Relaxed surfaces of MgMn2Zn (P3m1)

Miller indices refer to the conventional cell with roughly a = 5.1 Å, c = 8.2 Å. A slab's termination, or an adsorbate's site, needn't be the most stable one. Unless it was free, the lattice is the bulk crystal's, which may come from another functional.

A (0001) slab (12 Mg, 24 Mn and 12 Zn atoms), relaxed in r2SCAN with the first 16 atoms held:
48
Lattice="5.1793 0 0 0 8.9467 0 0 0 29.3373" pbc="T T F"
Mn 0 0.062 11.728
Mn 2.59 4.536 11.728
Mg 2.59 1.559 12.315
Mg 0 6.033 12.315
Zn 1.271 3.793 13.845
Zn 3.908 3.793 13.845
Zn 1.318 8.266 13.845
Zn 3.861 8.266 13.845
Zn 0 1.59 13.877
Zn 2.59 6.063 13.877
Mg 2.59 1.571 15.461
Mg 0 6.045 15.461
Mn 0 0.065 16.043
Mn 2.59 4.539 16.043
Mg 0 3.07 16.503
Mg 2.59 7.543 16.503
Mg 2.59 1.478 7.215
Mg 0 5.952 7.215
Mn 0 0.03 7.683
Mn 2.59 4.503 7.683
Mg 0 3.043 8.277
Mg 2.59 7.516 8.277
Mn 2.59 2.96 9.731
Mn 0 7.433 9.731
Mn 1.286 0.888 9.755
Mn 3.893 0.888 9.755
Mn 1.303 5.361 9.755
Mn 3.876 5.361 9.755
Mn 0 3.094 11.296
Mn 2.59 7.567 11.296
Mn 1.293 0.914 18.084
Mn 3.887 0.914 18.084
Mn 2.59 2.984 18.083
Mn 1.297 5.388 18.084
Mn 3.882 5.388 18.084
Mn 0 7.457 18.083
Mn 0 3.161 19.453
Mn 2.59 7.634 19.453
Mn 0 0.083 20.069
Mn 2.59 4.556 20.069
Mg 2.59 1.596 20.679
Mg 0 6.069 20.679
Zn 0 1.615 22.133
Zn 1.245 3.789 22.071
Zn 3.934 3.789 22.071
Zn 2.59 6.089 22.133
Zn 1.344 8.262 22.071
Zn 3.835 8.262 22.071

A (0001) slab (12 Mg, 24 Mn and 12 Zn atoms), relaxed in r2SCAN with the first 22 atoms held:
48
Lattice="5.1793 0 0 0 8.9467 0 0 0 29.3917" pbc="T T F"
Mn 1.305 0.854 11.367
Mn 3.874 0.854 11.367
Mn 2.59 2.934 11.393
Mn 1.285 5.327 11.367
Mn 3.895 5.327 11.367
Mn 0 7.408 11.393
Mn 0 3.093 12.919
Mn 2.59 7.566 12.919
Mn 0 0.062 13.343
Mn 2.59 4.536 13.343
Mg 2.59 1.559 13.931
Mg 0 6.033 13.931
Zn 0 1.59 15.492
Zn 1.271 3.793 15.461
Zn 3.908 3.793 15.461
Zn 2.59 6.063 15.492
Zn 1.318 8.266 15.461
Zn 3.861 8.266 15.461
Mg 2.59 1.571 17.076
Mg 0 6.045 17.076
Mn 0 0.065 17.658
Mn 2.59 4.539 17.658
Zn 0 1.554 7.271
Zn 1.256 3.732 7.269
Zn 3.923 3.732 7.269
Zn 2.59 6.028 7.271
Zn 1.334 8.206 7.269
Zn 3.845 8.206 7.269
Mg 2.59 1.527 8.706
Mg 0 6 8.706
Mn 0 0.009 9.345
Mn 2.59 4.482 9.345
Mg 0 3.015 9.92
Mg 2.59 7.488 9.92
Mg 0 3.068 18.069
Mg 2.59 7.541 18.069
Mn 1.288 0.921 19.7
Mn 3.891 0.921 19.7
Mn 1.302 5.394 19.7
Mn 3.878 5.394 19.7
Mn 2.59 3.014 19.754
Mn 0 7.487 19.754
Mn 0 3.203 20.956
Mn 2.59 7.677 20.956
Mn 0 0.183 21.773
Mn 2.59 4.656 21.773
Mg 2.59 1.539 22.214
Mg 0 6.012 22.214

A (10-10) slab (12 Mg, 24 Mn and 12 Zn atoms, net moment 0.3 μB), relaxed in r2SCAN with the first 24 atoms held:
48
Lattice="5.1793 0 0 0 8.3007 0 0 0 30.8464" pbc="T T F"
Zn 2.59 6.199 11.633
Mg 0 4.637 11.655
Mg 0 7.782 11.66
Mn 1.285 2.07 12.347
Mn 3.895 2.07 12.347
Mn 2.59 4.041 13.149
Mn 2.59 0.056 13.169
Zn 1.271 6.155 13.903
Zn 3.908 6.155 13.903
Mg 0 0.508 14.64
Mn 0 3.609 14.59
Mn 2.59 2.083 14.74
Mg 2.59 4.613 16.128
Zn 0 6.175 16.107
Mg 2.59 7.758 16.133
Mn 1.305 2.046 16.82
Mn 3.874 2.046 16.82
Mn 0 0.032 17.642
Mn 0 4.017 17.622
Zn 1.318 6.131 18.376
Zn 3.861 6.131 18.376
Mg 2.59 0.484 19.114
Mn 2.59 3.585 19.063
Mn 0 2.059 19.213
Zn 0 6.226 7.145
Mg 2.59 7.771 7.247
Mg 2.59 4.681 7.313
Mn 1.341 2.096 7.808
Mn 3.839 2.096 7.808
Mn 0 0.063 8.608
Mn 0 4.086 8.664
Zn 1.307 6.194 9.482
Zn 3.872 6.194 9.482
Mn 2.59 3.643 10.147
Mg 2.59 0.539 10.157
Mn 0 2.094 10.223
Mg 0 4.612 20.513
Zn 2.59 6.192 20.582
Mg 0 7.731 20.572
Mn 1.288 2.009 21.345
Mn 3.891 2.009 21.345
Mn 2.59 4.043 22.03
Mn 2.59 8.264 22.224
Zn 1.238 6.047 22.936
Zn 3.942 6.047 22.936
Mn 0 3.495 23.2
Mg 0 0.385 23.515
Mn 2.59 2.175 23.809
